Relaxed surfaces of BaIrO3 (C2/m)

Miller indices refer to the conventional cell with roughly a = 10.0 Å, b = 5.8 Å, c = 15.2 Å, beta = 103.3°. A slab's termination, or an adsorbate's site, needn't be the most stable one. Unless it was free, the lattice is the bulk crystal's, which may come from another functional.

A (100) slab (18 Ba, 18 Ir and 54 O atoms), relaxed in r2SCAN:
90
Lattice="5.8096 0 0 -0.0285 14.8638 0 0 0 30.1978" pbc="T T F"
Ba 0.123 4.227 8.282
O 3.042 4.759 8.272
O 3.009 14.508 8.771
Ba 0.094 14.663 8.871
O 0.103 6.751 9.038
Ba 3.016 7.223 8.978
O 1.636 2.261 9.134
O 4.434 2.26 9.147
O 1.421 9.523 9.306
O 4.582 9.518 9.318
Ir 0.099 11.027 9.685
O 1.453 12.384 9.692
O 4.552 12.384 9.715
Ir 3.033 3.58 9.812
Ir 3.029 1.132 10.107
Ir 0.103 8.401 10.258
Ir 2.999 13.4 10.454
O 1.527 4.652 10.725
O 4.525 4.646 10.757
Ir 0.119 6.054 10.956
O 1.658 14.801 11.073
O 4.335 14.801 11.087
O 1.584 7.422 11.259
O 4.457 7.405 11.283
O 0.101 10.017 11.415
O 3.02 2.51 11.577
Ba 3 9.898 11.578
Ba 0.126 2.528 11.707
O 2.946 12.431 12.279
Ba 0.095 12.824 12.49
Ba 3.021 5.393 12.865
O 0.208 5.752 13.002
Ba 3.028 0.743 13.626
O 0.146 0.741 13.699
Ba 0.106 8.218 13.81
O 2.997 7.94 13.992
O 1.603 10.619 13.998
O 4.388 10.641 13.983
O 1.473 3.365 14.116
O 4.579 3.357 14.094
Ir 2.994 12.064 14.317
O 4.433 13.449 14.595
Ir 0.118 4.715 14.732
O 1.551 13.418 14.67
Ir 0.118 2.215 15.098
Ir 3.009 9.647 15.098
O 4.466 5.875 15.526
Ir 0.09 14.579 15.465
O 1.583 5.844 15.601
Ir 3.023 7.23 15.88
O 1.467 1.072 16.102
O 4.573 1.065 16.081
O 1.629 8.652 16.214
O 4.414 8.675 16.198
O 3.02 11.353 16.204
Ba 0.102 11.075 16.387
O 0.091 3.689 16.497
Ba 3.017 3.686 16.571
O -0.003 13.542 17.195
Ba 2.996 13.901 17.331
Ba 0.112 6.47 17.707
O 3.07 6.862 17.917
Ba 0.11 1.902 18.49
O 3.025 1.92 18.62
Ba 3.017 9.395 18.619
O 0.106 9.276 18.782
O 1.56 11.888 18.912
O 4.433 11.871 18.938
O 1.682 4.493 19.11
O 4.359 4.491 19.123
Ir 0.088 13.239 19.241
O 1.492 14.648 19.44
O 4.489 14.641 19.472
Ir 3.019 5.893 19.742
Ir 0.104 10.892 19.938
Ir 3.016 3.297 20.089
Ir 3.013 0.85 20.384
O 1.467 6.911 20.483
O 4.566 6.908 20.504
Ir 0.109 8.266 20.512
O 1.436 9.776 20.879
O 4.597 9.769 20.89
O 1.612 2.17 21.05
O 4.41 2.168 21.062
Ba 3.001 12.07 21.219
O 0.105 12.542 21.159
Ba 0.113 4.63 21.326
O 3.009 4.785 21.426
Ba 0.113 0.202 21.914
O 2.975 14.534 21.925

A (100) slab (18 Ba, 18 Ir and 54 O atoms), relaxed in r2SCAN:
90
Lattice="5.7512 0 0 0 14.8976 0 0 0 30.1235" pbc="T T F"
Ba 0 12.959 8.218
O 2.876 13.481 8.216
O 2.876 8.368 8.711
Ba 0 8.52 8.802
Ba 2.876 1.056 8.924
O 0 0.585 8.991
O 1.485 10.984 9.082
O 4.266 10.984 9.082
O 1.318 3.361 9.254
O 4.433 3.361 9.254
Ir 0 4.872 9.625
O 1.348 6.232 9.64
O 4.404 6.232 9.64
Ir 2.876 12.304 9.764
Ir 2.876 9.854 10.054
Ir 0 2.241 10.208
Ir 2.876 7.259 10.398
O 1.402 13.385 10.703
O 4.349 13.385 10.703
Ir 0 14.789 10.91
O 1.543 8.659 11.032
O 4.209 8.659 11.032
O 1.461 1.255 11.228
O 4.29 1.255 11.228
O 0 3.86 11.358
Ba 2.876 3.748 11.529
O 2.876 11.228 11.528
Ba 0 11.253 11.655
O 2.876 6.283 12.227
Ba 0 6.675 12.434
Ba 2.876 14.142 12.83
O 0 14.496 12.966
Ba 2.876 9.471 13.581
O 0 9.477 13.661
Ba 0 2.065 13.773
O 1.491 4.481 13.943
O 4.26 4.481 13.943
O 2.876 1.789 13.961
O 1.342 12.097 14.063
O 4.409 12.097 14.063
Ir 2.876 5.918 14.273
O 1.447 7.297 14.588
O 4.304 7.297 14.588
Ir 0 13.452 14.699
Ir 2.876 3.5 15.062
Ir 0 10.949 15.062
Ir 0 8.446 15.426
O 1.447 14.601 15.537
O 4.304 14.601 15.537
Ir 2.876 1.083 15.852
O 1.342 9.801 16.062
O 4.409 9.801 16.062
O 1.491 2.52 16.181
O 4.26 2.52 16.181
O 2.876 5.211 16.164
Ba 0 4.935 16.352
O 0 12.421 16.463
Ba 2.876 12.427 16.544
O 0 7.402 17.159
Ba 2.876 7.756 17.295
Ba 0 0.326 17.69
O 2.876 0.717 17.898
Ba 0 10.645 18.47
Ba 2.876 3.253 18.596
O 2.876 10.67 18.597
O 0 3.14 18.767
O 1.461 5.746 18.897
O 4.29 5.746 18.897
O 1.543 13.239 19.092
O 4.209 13.239 19.092
Ir 0 7.109 19.215
O 1.402 8.513 19.422
O 4.349 8.513 19.422
Ir 2.876 14.639 19.726
Ir 0 4.759 19.917
Ir 2.876 12.044 20.07
Ir 2.876 9.594 20.361
O 1.348 0.769 20.485
O 4.404 0.769 20.485
Ir 0 2.129 20.499
O 1.318 3.64 20.87
O 4.433 3.64 20.87
O 1.485 10.914 21.043
O 4.266 10.914 21.043
O 0 6.415 21.133
Ba 2.876 5.944 21.201
Ba 0 13.378 21.323
O 2.876 13.53 21.414
O 2.876 8.417 21.909
Ba 0 8.939 21.907

A (111) slab (18 Ba, 18 Ir and 54 O atoms), relaxed in r2SCAN:
90
Lattice="5.8096 0 0 -0.1447 15.9685 0 0 0 29.5493" pbc="T T F"
O 3.692 8.939 8.079
O 1.923 0.693 8.269
O 0.229 3.027 8.285
O 5.508 11.14 8.3
Ba 3.012 3.278 8.43
Ba 2.663 11.297 8.366
Ir 5.26 9.275 9.085
Ir 0.512 1.304 9.29
O 5.558 7.536 9.73
O 4.264 5.048 9.884
O 1.319 5.242 10.039
Ba 2.547 7.621 10.056
O 1.491 13.147 10.101
Ir -0.026 3.738 10.18
O 1.09 10.062 10.185
Ir -0.008 11.775 10.18
O 4.641 13.436 10.191
O 4.595 2.114 10.302
O 4.328 10.461 10.358
Ba 3.153 15.648 10.426
O 1.444 2.434 10.602
O 0.504 15.863 10.702
Ir 5.585 6.051 11.081
Ir 0.266 14.038 11.429
O 5.622 4.343 12.135
O 3.961 6.777 12.069
Ba 2.843 4.148 12.21
O 0.158 12.167 12.173
Ba 3.053 12.037 12.329
O 1.036 7.028 12.351
O 1.851 14.305 12.667
O 3.087 1.082 12.831
O 2.841 9.312 12.768
Ba -0.044 9.409 12.757
O 4.763 14.748 12.792
Ba 0.103 1.398 12.873
Ir 2.733 7.442 13.558
Ir 3.106 15.312 13.852
O 1.512 3.026 14.448
O 2.52 5.625 14.425
O 4.256 3.283 14.589
Ba 5.643 5.747 14.61
O 4.398 11.084 14.619
Ir 3.005 1.691 14.773
O 4.195 8.082 14.784
Ir 2.933 9.675 14.773
O 1.671 11.268 14.762
O 1.468 8.266 14.927
Ba 0.224 13.603 14.937
O 1.754 0.099 14.956
O 4.498 0.355 15.098
O 3.343 13.724 15.122
Ir 2.76 4.038 15.694
Ir 3.134 11.907 15.989
Ba 0.098 1.983 16.674
O 2.924 2.298 16.715
O 1.102 4.597 16.757
Ba 0.102 9.94 16.788
O 3.026 10.037 16.778
O 4.016 5.045 16.877
Ba 2.813 7.312 17.218
O 4.831 12.322 17.194
Ba 3.022 15.203 17.336
O 5.709 7.182 17.372
O 0.244 15.007 17.411
O 1.905 12.572 17.477
Ir 5.599 5.311 18.117
Ir 0.281 13.299 18.465
O 5.359 3.487 18.844
O 4.567 0.948 18.944
Ba 2.711 3.701 19.119
O 1.416 1.268 19.244
O 1.54 8.887 19.189
O 1.223 5.912 19.356
O 4.373 6.204 19.443
Ir 0.064 7.574 19.365
O 4.778 9.288 19.359
Ir 0.082 15.612 19.367
Ba 3.32 11.729 19.489
O 4.547 14.108 19.507
O 1.602 14.302 19.662
O 0.309 11.814 19.816
Ir 5.498 2.077 20.257
Ir 0.607 10.075 20.459
Ba 2.999 0.102 21.116
Ba 3.204 8.053 21.181
O 0.356 8.21 21.245
O 5.782 0.354 21.261
O 4.088 2.688 21.279
O 2.175 10.409 21.466

A (10-1) slab (18 Ba, 18 Ir and 54 O atoms), relaxed in r2SCAN:
90
Lattice="5.7512 0 0 0 15.9484 0 0 0 30.0403" pbc="T T F"
Ba 0 10.378 8.229
Ba 2.876 14.753 8.47
O 0 15.025 8.505
O 0 7.48 8.613
O 1.388 12.485 8.639
O 4.363 12.485 8.639
Ir 0 5.522 9.503
Ir 0 13.414 9.641
O 0 3.718 9.703
O 1.381 1.32 10.107
O 4.37 1.32 10.107
Ba 2.876 4.138 10.397
O 1.347 9.573 10.379
O 4.404 9.573 10.379
Ir 0 15.832 10.362
Ir 0 8.034 10.451
O 1.308 6.544 10.606
O 4.443 6.544 10.606
O 1.451 14.442 10.688
O 4.3 14.442 10.688
Ba 2.876 11.841 10.787
O 0 12.016 11.089
Ir 0 2.296 11.178
Ir 0 10.153 11.765
Ba 2.876 0.319 12.225
O 0 0.614 12.283
O 1.418 3.272 12.317
O 4.333 3.272 12.317
Ba 2.876 8.226 12.407
O 0 8.268 12.466
O 2.876 5.567 13.011
Ba 0 5.606 13.05
O 2.876 13.137 13.127
Ba 0 13.628 13.147
O 1.436 10.502 13.157
O 4.315 10.502 13.157
Ir 2.876 3.664 13.732
Ir 2.876 11.432 14.197
O 2.876 1.788 14.436
Ba 0 1.963 14.723
O 1.488 15.293 14.728
O 4.263 15.293 14.728
Ir 2.876 5.868 15.02
O 1.536 7.398 14.958
O 4.215 7.398 14.958
Ir 2.876 13.842 15.02
O 1.537 4.337 15.083
O 4.215 4.337 15.083
Ba 0 9.772 15.318
O 1.488 12.391 15.312
O 4.263 12.391 15.312
O 2.876 9.947 15.605
Ir 2.876 0.303 15.843
Ir 2.876 8.071 16.309
O 1.436 1.233 16.883
O 4.315 1.233 16.883
Ba 0 14.055 16.894
O 2.876 14.546 16.913
Ba 0 6.129 16.99
O 2.876 6.168 17.03
O 0 3.467 17.575
Ba 2.876 3.509 17.633
O 1.418 8.463 17.724
O 4.333 8.463 17.724
O 0 11.121 17.757
Ba 2.876 11.416 17.816
Ir 0 1.582 18.275
Ir 0 9.439 18.863
O 0 15.667 18.951
Ba 2.876 15.843 19.254
O 1.308 5.191 19.434
O 4.443 5.191 19.434
O 1.451 13.241 19.352
O 4.3 13.241 19.352
Ir 0 3.701 19.59
Ba 2.876 7.595 19.643
O 1.348 2.162 19.662
O 4.404 2.162 19.662
Ir 0 11.851 19.678
O 1.381 10.415 19.934
O 4.37 10.415 19.934
O 0 8.018 20.338
Ir 0 14.269 20.4
Ir 0 6.214 20.538
O 0 4.255 21.428
O 1.388 15.199 21.402
O 4.363 15.199 21.402
O 0 12.659 21.535
Ba 2.876 12.929 21.57
Ba 0 1.357 21.812

A (31-4) slab (30 Ba, 30 Ir and 90 O atoms, net moment 1.9 μB), relaxed in r2SCAN with the first 52 atoms held:
150
Lattice="9.9952 0 0 -1.6036 16.8777 0 0 0 28.2213" pbc="T T F"
Ba 8.463 4.665 11.82
O 3.583 4.933 11.878
O 7.501 7.357 11.862
Ir 8.297 14.625 12.177
Ir 6.711 9.183 12.269
Ir 5.126 3.741 12.361
O 5.922 11.009 12.677
O -0.156 13.433 12.66
Ba 4.96 13.701 12.719
O -0.853 16.338 12.838
O 6.658 2.554 12.937
Ba 0.084 8.265 12.889
O 0.888 10.863 12.939
O 4.182 16.586 12.9
Ba 1.737 2.436 13.026
O 5.204 8.045 13.016
O 1.089 5.681 13.132
Ir 1.629 12.736 13.296
O 6.092 5.272 13.369
Ir 5.031 1.488 13.517
Ir 6.83 7.118 13.738
O 2.368 14.582 13.665
O 7.37 14.173 13.902
Ba 8.325 0.54 14.007
O 3.255 11.809 14.018
O 3.405 0.422 14.096
O 4.277 3.268 14.134
O 7.571 8.991 14.095
Ba 8.375 11.589 14.144
O 9.312 3.516 14.195
Ba 3.499 6.153 14.315
O 8.615 6.421 14.373
O 2.537 8.845 14.356
Ir 3.333 16.113 14.672
Ir 1.748 10.671 14.764
Ir 0.162 5.229 14.856
O 0.959 12.497 15.172
O 4.876 14.921 15.155
Ba -0.004 15.189 15.213
O 5.782 0.948 15.332
O 0.822 1.196 15.394
O 1.694 4.043 15.432
Ba 5.115 9.753 15.383
O 5.919 12.351 15.433
Ba 6.769 3.924 15.521
O 0.24 9.534 15.51
O 6.121 7.169 15.626
Ir 6.66 14.224 15.79
O 1.128 6.761 15.863
Ir 0.068 2.976 16.011
O 7.399 16.07 16.159
O 2.406 15.661 16.396
O 4.189 16.279 6.798
O 0.965 8.559 7.891
Ba 0.431 5.182 7.996
O 4.158 13.886 7.99
O 5.525 5.094 8.09
Ba 0.18 16.815 8.164
O 1.368 2.645 8.259
Ir 2.304 9.944 8.337
Ir 3.463 15.816 8.268
O 6.345 2.627 8.444
Ir 7.127 4.308 8.411
O 8.019 5.996 8.532
O 3.292 8.365 8.607
O 2.626 11.662 8.697
O 1.961 14.626 8.921
O 4.2 0.426 9.067
O 8.792 3.496 9.114
O 7.498 11.511 9.12
Ba 6.535 14.163 9.135
O 9.375 0.528 9.151
Ba 3.855 3.189 9.204
Ba 8.375 8.565 9.274
O 2.507 5.917 9.402
Ir 1.682 7.884 9.635
Ir 3.289 13.272 9.585
Ir 0.2 2.305 9.823
O 3.99 15.083 10.135
Ba 5.017 6.741 10.288
Ba 6.786 1.025 10.421
O 0.609 9.251 10.449
O 5.865 9.408 10.426
Ba -0.04 12.04 10.408
O 4.976 12.356 10.365
O -0.838 15.043 10.353
O 1.617 1.058 10.524
O 0.298 6.604 10.459
O 6.004 4.278 10.807
Ir 6.623 11.262 10.78
O 0.961 3.787 10.919
Ir 8.388 16.833 10.992
Ir 1.826 5.586 11.239
O 7.425 13.022 11.311
O 2.531 7.462 11.442
O 2.354 12.813 11.398
O 8.232 10.271 11.51
O 6.742 15.757 11.518
Ba 1.717 15.896 11.499
O 9.233 1.743 11.569
O 4.291 2.057 11.692
Ba 3.39 10.141 11.693
Ir 1.874 8.589 16.259
Ba 3.318 1.92 16.417
O 8.345 13.368 16.518
Ba 8.495 7.69 16.554
O 2.608 10.481 16.634
Ba 3.502 13.102 16.561
O 8.399 1.982 16.671
O 9.302 4.766 16.65
O 4.397 5.063 16.754
O 7.659 10.456 16.762
O 3.692 7.93 16.903
Ir -0.065 0.745 17.193
Ir 6.828 12.21 17.248
Ir 5.24 6.762 17.427
O -0.115 16.371 17.576
Ba 0.133 11.268 17.693
O 5.985 14.031 17.674
Ba 5.095 16.719 17.71
O 5.69 2.571 17.847
O 0.756 2.495 17.893
Ba 1.938 5.317 17.917
O 5.419 10.953 17.921
O 6.644 5.461 17.971
O 1.071 13.728 18.06
O 1.358 8.487 18.276
Ir 1.638 15.617 18.32
O 6.137 8.236 18.457
O 3.857 0.601 18.593
Ir 5.061 4.329 18.552
Ir 7.087 9.914 18.601
O 9.161 0.242 18.945
O 3.186 14.629 18.932
O 3.47 3.194 18.955
Ba 8.311 3.772 18.963
O 7.819 11.845 18.951
Ba 8.401 14.584 19.003
O 4.38 6.14 19.082
Ba 3.732 9.402 19.115
Ir -0.087 7.821 19.3
O 8.65 9.154 19.486
O -0.072 6.047 19.636
Ir 2.168 13.095 19.618
Ir 5.008 2.009 19.678
Ba 1.724 1.172 19.926
O 0.783 15.589 19.998
O 5.958 3.633 20.255
O 2.487 11.535 20.308
O 5.351 0.853 20.905
